Relaxed surfaces of TiZr4C5 (R-3m)

Miller indices refer to the conventional cell with roughly a = 3.3 Å, c = 40.2 Å. A slab's termination, or an adsorbate's site, needn't be the most stable one. Unless it was free, the lattice is the bulk crystal's, which may come from another functional.

A (1 0 -1 10) slab (25 C, 5 Ti and 20 Zr atoms), relaxed in r2SCAN:
50
Lattice="3.2856 0 0 0 16.3931 0 0 0 24.4271" pbc="T T F"
C 0 3.244 7.508
C 0 6.612 7.52
Zr 1.643 1.561 7.586
Zr 1.643 4.927 7.563
Zr 1.643 8.3 7.61
C 0 9.98 7.639
C 0 16.288 7.573
C 0 12.994 7.747
Zr 1.643 14.629 7.704
Ti 1.643 11.512 7.85
C 1.643 1.572 9.837
Zr 0 3.239 9.849
C 1.643 4.909 9.817
Zr 0 6.575 9.865
C 1.643 8.236 9.863
Zr 0 9.892 9.936
C 1.643 11.567 9.916
Zr 0 16.298 9.923
Ti 0 13.118 9.972
C 1.643 14.645 9.955
Zr 1.643 1.555 12.198
C 0 3.226 12.18
Zr 1.643 4.892 12.19
C 0 6.55 12.214
Zr 1.643 8.208 12.237
C 0 9.875 12.247
Zr 1.643 11.545 12.229
C 0 13.209 12.181
Ti 1.643 14.747 12.214
C 0 16.285 12.246
C 1.643 1.533 14.511
Zr 0 3.208 14.491
Zr 0 13.196 14.504
C 1.643 14.849 14.472
Ti 0 16.375 14.455
C 1.643 4.864 14.564
Zr 0 6.526 14.562
C 1.643 8.192 14.61
Zr 0 9.861 14.578
C 1.643 11.528 14.59
Ti 1.643 1.588 16.577
C 0 0.107 16.68
Zr 1.643 14.865 16.723
C 0 3.12 16.788
Zr 1.643 4.8 16.817
Zr 1.643 11.54 16.841
C 0 6.489 16.907
Zr 1.643 8.174 16.864
C 0 9.857 16.919
C 0 13.206 16.854

A (10-17) slab (50 C, 10 Ti and 40 Zr atoms), relaxed in r2SCAN with the first 36 atoms held:
100
Lattice="6.5711 0 0 -1.6428 14.9283 0 0 0 27.4987" pbc="T T F"
Zr 0 10.513 11.489
Zr 3.286 10.513 11.489
C 1.643 12.155 11.733
C 4.928 12.155 11.733
Ti 0 13.663 12.043
Ti 3.286 13.663 12.043
C 0 0.243 12.353
C 3.286 0.243 12.353
Zr 1.643 1.884 12.597
Zr 4.928 1.884 12.597
C 0 3.535 12.836
C 3.286 3.535 12.836
Zr 1.643 5.182 13.077
Zr 4.928 5.182 13.077
C 0 6.831 13.317
C 3.286 6.831 13.317
Zr 1.643 8.481 13.557
Zr 4.928 8.481 13.557
C 0 10.128 13.798
C 3.286 10.128 13.798
Zr 1.643 11.779 14.038
Zr 4.928 11.779 14.038
C 0 13.42 14.281
C 3.286 13.42 14.281
Ti 0 0 14.592
Ti 3.286 0 14.592
C 1.643 1.508 14.902
C 4.928 1.508 14.902
Zr 0 3.15 15.145
Zr 3.286 3.15 15.145
C 1.643 4.8 15.385
C 4.928 4.8 15.385
Zr 0 6.448 15.626
Zr 3.286 6.448 15.626
C 1.643 8.097 15.866
C 4.928 8.097 15.866
Zr 0.001 14.381 7.634
Zr 3.285 14.382 7.636
C 0.001 0.872 7.685
C 3.285 0.873 7.686
Zr 1.643 2.686 8.039
Zr 4.928 2.687 8.037
C -0.001 4.245 8.17
C 3.286 4.245 8.17
Zr 1.643 5.943 8.499
Zr 4.928 5.943 8.499
C 0 7.59 8.662
C 3.286 7.59 8.662
Zr 1.643 9.239 8.985
Zr 4.929 9.239 8.985
C 0 10.943 9.221
C 3.286 10.944 9.221
Ti 1.642 12.377 9.682
Ti 4.928 12.376 9.683
C 0 13.919 9.747
C 3.286 13.92 9.748
Zr -0.001 0.632 10.1
Zr 3.286 0.632 10.101
C 1.643 2.281 10.225
C 4.928 2.28 10.225
Zr 0 3.925 10.536
Zr 3.285 3.925 10.536
C 1.643 5.574 10.709
C 4.928 5.572 10.709
Zr 0.001 7.217 11.002
Zr 3.285 7.217 11.002
C 1.643 8.878 11.191
C 4.928 8.877 11.193
Zr 0.006 9.743 16.086
Zr 3.291 9.741 16.086
C 1.658 11.374 16.376
C 4.935 11.377 16.373
Zr 3.304 13.001 16.527
Zr 0.009 13.023 16.559
C 1.645 14.645 16.839
Ti 1.647 1.262 16.946
C 4.949 14.657 16.875
Ti 4.937 1.186 17.034
C 3.199 2.736 17.436
C 0.023 2.774 17.474
Zr 1.622 4.503 17.61
Zr 4.885 4.506 17.769
C 0.011 6.131 17.921
C 3.258 6.14 17.91
Zr 1.643 7.747 18.106
Zr 4.931 7.765 18.114
C 0.014 9.379 18.424
C 3.3 9.377 18.42
Zr 1.661 10.983 18.589
Zr 4.952 10.995 18.593
C 0.024 12.615 18.889
C 3.362 12.628 18.928
Zr 1.728 14.131 19.02
Zr 4.922 14.201 19.074
C 4.918 0.904 19.241
Ti 3.425 2.287 19.443
Ti 6.196 2.448 19.508
C 4.731 3.605 19.818
C 1.931 0.63 19.998
C 1.268 1.597 20.472

A (1 0 -1 13) slab (50 C, 10 Ti and 40 Zr atoms), relaxed in r2SCAN:
100
Lattice="6.5711 0 0 -1.6428 18.188 0 0 0 25.4587" pbc="T T F"
Ti 4.929 17.864 7.62
C -0.183 16.569 7.724
C 3.468 16.57 7.724
Zr 1.642 15.054 7.906
Zr 4.928 14.9 7.957
C 0.022 13.316 8.083
C 3.263 13.316 8.085
Zr 1.643 11.696 8.345
Zr 4.928 11.662 8.346
C -0.003 10.017 8.503
C 3.288 10.016 8.5
Zr 1.642 8.374 8.774
Zr 4.929 8.37 8.783
C 0.002 6.722 8.958
C 3.281 6.725 8.961
Zr 1.641 5.102 9.303
Zr 4.93 5.095 9.291
C -0.007 3.507 9.549
C 3.288 3.483 9.545
C 0.002 0.454 9.603
Ti 1.704 2.035 9.84
Ti 4.869 2.041 9.844
C 3.282 0.585 9.897
Zr 0.022 16.994 9.949
Zr 3.263 16.993 9.948
C 1.643 15.333 10.116
C 4.928 15.275 10.2
Zr 0.004 13.636 10.411
Zr 3.281 13.636 10.411
C 1.643 11.979 10.57
C 4.929 11.973 10.591
Zr 0.003 10.336 10.824
Zr 3.282 10.336 10.823
C 1.643 8.675 11.033
C 4.929 8.665 10.999
Zr -0.001 7.035 11.285
Zr 3.287 7.038 11.286
C 1.648 5.388 11.528
C 4.923 5.393 11.539
Ti 0.006 3.866 11.724
Ti 3.279 3.901 11.76
C 1.63 2.334 11.889
C 4.941 2.329 11.886
Zr 0 0.675 12.126
Zr 3.286 0.666 12.134
C -0.005 17.222 12.314
C 3.291 17.223 12.314
Zr 1.643 15.574 12.519
Zr 4.928 15.576 12.488
C 0 13.916 12.729
C 3.286 13.916 12.729
Zr 4.928 12.259 12.939
Zr 1.643 12.257 12.971
C 0.005 10.61 13.144
C 3.281 10.61 13.144
Zr 1.643 8.97 13.332
Zr 4.928 8.978 13.324
C 0.012 7.311 13.57
C 3.273 7.315 13.573
Ti 4.935 5.744 13.699
Ti 1.637 5.779 13.734
C -0.005 4.257 13.93
C 3.29 4.252 13.92
Zr 1.644 2.609 14.174
Zr 4.927 2.606 14.173
C 0 0.969 14.426
C 3.285 0.979 14.46
Zr -0.003 17.497 14.635
Zr 3.289 17.497 14.636
C 1.643 15.859 14.868
C 4.928 15.854 14.889
Zr -0.004 14.196 15.048
Zr 3.29 14.196 15.048
C 4.928 12.5 15.342
C 1.643 12.558 15.258
Zr -0.022 10.839 15.51
Zr 3.308 10.839 15.51
Ti -0.061 7.609 15.619
Ti 3.344 7.603 15.614
C 4.932 9.06 15.562
C 1.65 6.138 15.909
C 4.926 6.162 15.914
C 1.641 9.19 15.855
Zr 0.002 4.543 16.155
Zr 3.284 4.549 16.167
C 1.641 2.923 16.501
C 4.933 2.92 16.497
Zr 0.001 1.271 16.685
Zr 3.285 1.275 16.676
C 0.003 17.816 16.956
C 3.283 17.817 16.959
Zr 4.929 16.137 17.114
Zr 1.643 16.17 17.113
C -0.022 14.517 17.376
C 3.309 14.517 17.373
Zr 1.643 12.933 17.501
Zr 4.929 12.778 17.553
C 0.183 11.264 17.735
C 3.103 11.263 17.734
Ti 1.642 9.968 17.838

A (1 0 -1 13) slab (50 C, 10 Ti and 40 Zr atoms), relaxed in r2SCAN:
100
Lattice="6.5711 0 0 -1.6428 18.188 0 0 0 25.4587" pbc="T T F"
C 0 14.228 7.423
Zr 1.546 12.81 7.687
Zr 5.024 12.81 7.688
C 3.285 11.302 7.895
C 0 11.296 7.953
Zr 1.639 9.658 8.324
Zr 4.932 9.658 8.324
C -0.001 8.106 8.57
C 3.285 8.111 8.591
C -0.002 5.162 8.887
C 3.284 5.167 8.873
Ti 1.645 6.666 8.902
Ti 4.93 6.666 8.902
Zr 1.642 3.511 9.049
Zr 4.93 3.511 9.048
C 0.003 1.86 9.132
C 3.28 1.867 9.156
Zr 1.641 0.208 9.352
Zr 4.93 0.198 9.373
Zr 0.001 15.032 9.5
C 1.669 16.763 9.49
C 4.901 16.766 9.498
Zr 3.285 15.11 9.736
C 1.658 13.367 9.859
C 4.912 13.366 9.858
Zr 3.285 11.713 10.225
Zr -0.001 11.664 10.286
C 1.645 10.059 10.529
C 4.925 10.059 10.53
Ti 0 8.536 10.807
Ti 3.285 8.552 10.777
C 1.636 7.01 10.943
C 4.936 7.01 10.943
Zr 0 5.362 11.178
Zr 3.286 5.37 11.189
C 1.641 3.717 11.306
C 4.931 3.716 11.303
Zr -0.001 2.09 11.499
Zr 3.286 2.079 11.486
C 1.644 0.418 11.612
C 4.927 0.432 11.633
Zr 1.624 16.963 11.794
Zr 4.946 16.962 11.795
C 3.286 15.3 11.944
C 0 15.303 12.01
Zr 1.63 13.664 12.211
Zr 4.94 13.665 12.211
C 0 12.01 12.522
C 3.285 12.015 12.527
Ti 1.643 10.472 12.729
Ti 4.928 10.472 12.729
C 0 8.93 12.931
C 3.286 8.935 12.937
Zr 1.655 7.28 13.248
Zr 4.916 7.28 13.248
C 3.286 5.641 13.449
C 0 5.645 13.514
Zr 1.661 3.981 13.665
Zr 4.911 3.983 13.664
C 0.001 2.324 13.826
C 3.284 2.339 13.847
Zr 1.642 0.677 13.973
Zr 4.93 0.667 13.96
C 1.645 17.228 14.153
C 4.925 17.228 14.155
Zr 0 15.575 14.27
Zr 3.285 15.582 14.281
C 1.649 13.935 14.516
C 4.92 13.934 14.516
Ti 0 12.393 14.682
Ti 3.285 12.409 14.652
C 1.64 10.886 14.93
C 4.931 10.885 14.929
Zr 0.001 9.231 15.234
Zr 3.286 9.28 15.173
C 1.627 7.577 15.6
C 4.945 7.578 15.601
Zr 0 5.835 15.723
C 1.616 4.182 15.969
C 4.956 4.179 15.961
Zr 3.284 5.913 15.958
Zr 3.287 2.548 16.107
Zr -0.002 2.559 16.086
C 1.648 0.89 16.303
C 4.925 0.896 16.326
Zr 1.643 17.433 16.41
Zr 4.927 17.434 16.411
Ti 1.641 14.278 16.557
Ti 4.927 14.278 16.557
C 0.001 15.778 16.586
C 3.287 15.783 16.572
C 0.001 12.834 16.868
C 3.287 12.839 16.889
Zr 1.646 11.287 17.135
Zr 4.925 11.287 17.135
C 3.286 9.649 17.506
C 0.001 9.642 17.563
Zr 1.74 8.135 17.772
Zr 4.832 8.134 17.77
C 3.286 6.716 18.036

A (10-17) slab (50 C, 10 Ti and 40 Zr atoms), relaxed in r2SCAN with the first 36 atoms held:
100
Lattice="6.5711 0 0 -1.6428 14.9283 0 0 0 27.7425" pbc="T T F"
Zr 0 7.982 11.733
Zr 3.286 7.982 11.733
C 1.643 9.624 11.977
C 4.928 9.624 11.977
Ti 0 11.132 12.287
Ti 3.286 11.132 12.287
C 1.643 12.64 12.597
C 4.928 12.64 12.597
Zr 0 14.282 12.841
Zr 3.286 14.282 12.841
C 0 1.004 13.08
C 3.286 1.004 13.08
Zr 1.643 2.651 13.321
Zr 4.928 2.651 13.321
C 0 4.301 13.561
C 3.286 4.301 13.561
Zr 1.643 5.95 13.801
Zr 4.928 5.95 13.801
C 0 7.597 14.042
C 3.286 7.597 14.042
Zr 1.643 9.248 14.281
Zr 4.928 9.248 14.281
C 0 10.889 14.525
C 3.286 10.889 14.525
Ti 1.643 12.397 14.835
Ti 4.928 12.397 14.835
C 0 13.905 15.145
C 3.286 13.905 15.145
Zr 0 0.619 15.389
Zr 3.286 0.619 15.389
C 1.643 2.27 15.628
C 4.928 2.27 15.628
Zr 0 3.917 15.869
Zr 3.286 3.917 15.869
C 1.643 5.566 16.11
C 4.928 5.566 16.11
C 1.641 10.396 7.7
Zr 0.092 11.829 7.825
Zr 3.193 11.83 7.83
C 4.928 13.361 7.938
C 1.643 13.367 7.988
Zr 1.645 0.117 8.274
Zr 4.925 0.118 8.27
C -0.001 1.729 8.431
C 3.288 1.73 8.44
Zr 1.641 3.391 8.739
Zr 4.931 3.391 8.74
C 0.01 5.031 8.921
C 3.276 5.035 8.915
Zr 1.644 6.689 9.219
Zr 4.928 6.707 9.245
C -0.057 8.328 9.482
C 3.344 8.326 9.483
Ti 1.641 9.882 9.695
Ti 4.928 9.821 9.941
C -0.018 11.372 10.018
C 3.303 11.373 10.017
Zr 4.929 13.003 10.295
Zr 1.642 13.038 10.352
C 0.002 14.668 10.482
C 3.285 14.667 10.487
Zr 0 1.383 10.773
Zr 3.286 1.389 10.777
C 1.644 3.032 10.966
C 4.928 3.037 10.961
Zr -0.001 4.68 11.247
Zr 3.287 4.681 11.246
C 1.643 6.343 11.439
C 4.929 6.317 11.467
Zr 0 7.216 16.333
Zr 3.285 7.214 16.333
C 1.643 8.843 16.615
C 4.927 8.847 16.61
Zr 0 10.499 16.797
Zr 3.286 10.479 16.794
C 1.65 12.119 17.061
C 4.921 12.12 17.066
Ti 3.287 13.575 17.25
Ti -0.001 13.671 17.355
C 0.025 0.261 17.669
C 3.261 0.26 17.669
Zr 1.643 1.989 17.856
Zr 4.93 1.932 18.033
C 0.027 3.615 18.161
C 3.258 3.617 18.161
Zr 1.644 5.225 18.356
Zr 4.928 5.237 18.36
C -0.006 6.862 18.659
C 3.29 6.857 18.664
Zr 1.642 8.487 18.837
Zr 4.93 8.487 18.841
C 0 10.109 19.136
C 3.284 10.104 19.132
Zr 1.642 11.706 19.276
Zr 4.93 11.707 19.272
C 3.286 13.282 19.47
C 0 13.392 19.565
Ti 1.816 14.687 19.647
Ti 4.756 14.689 19.651
C 4.929 0.989 20.053
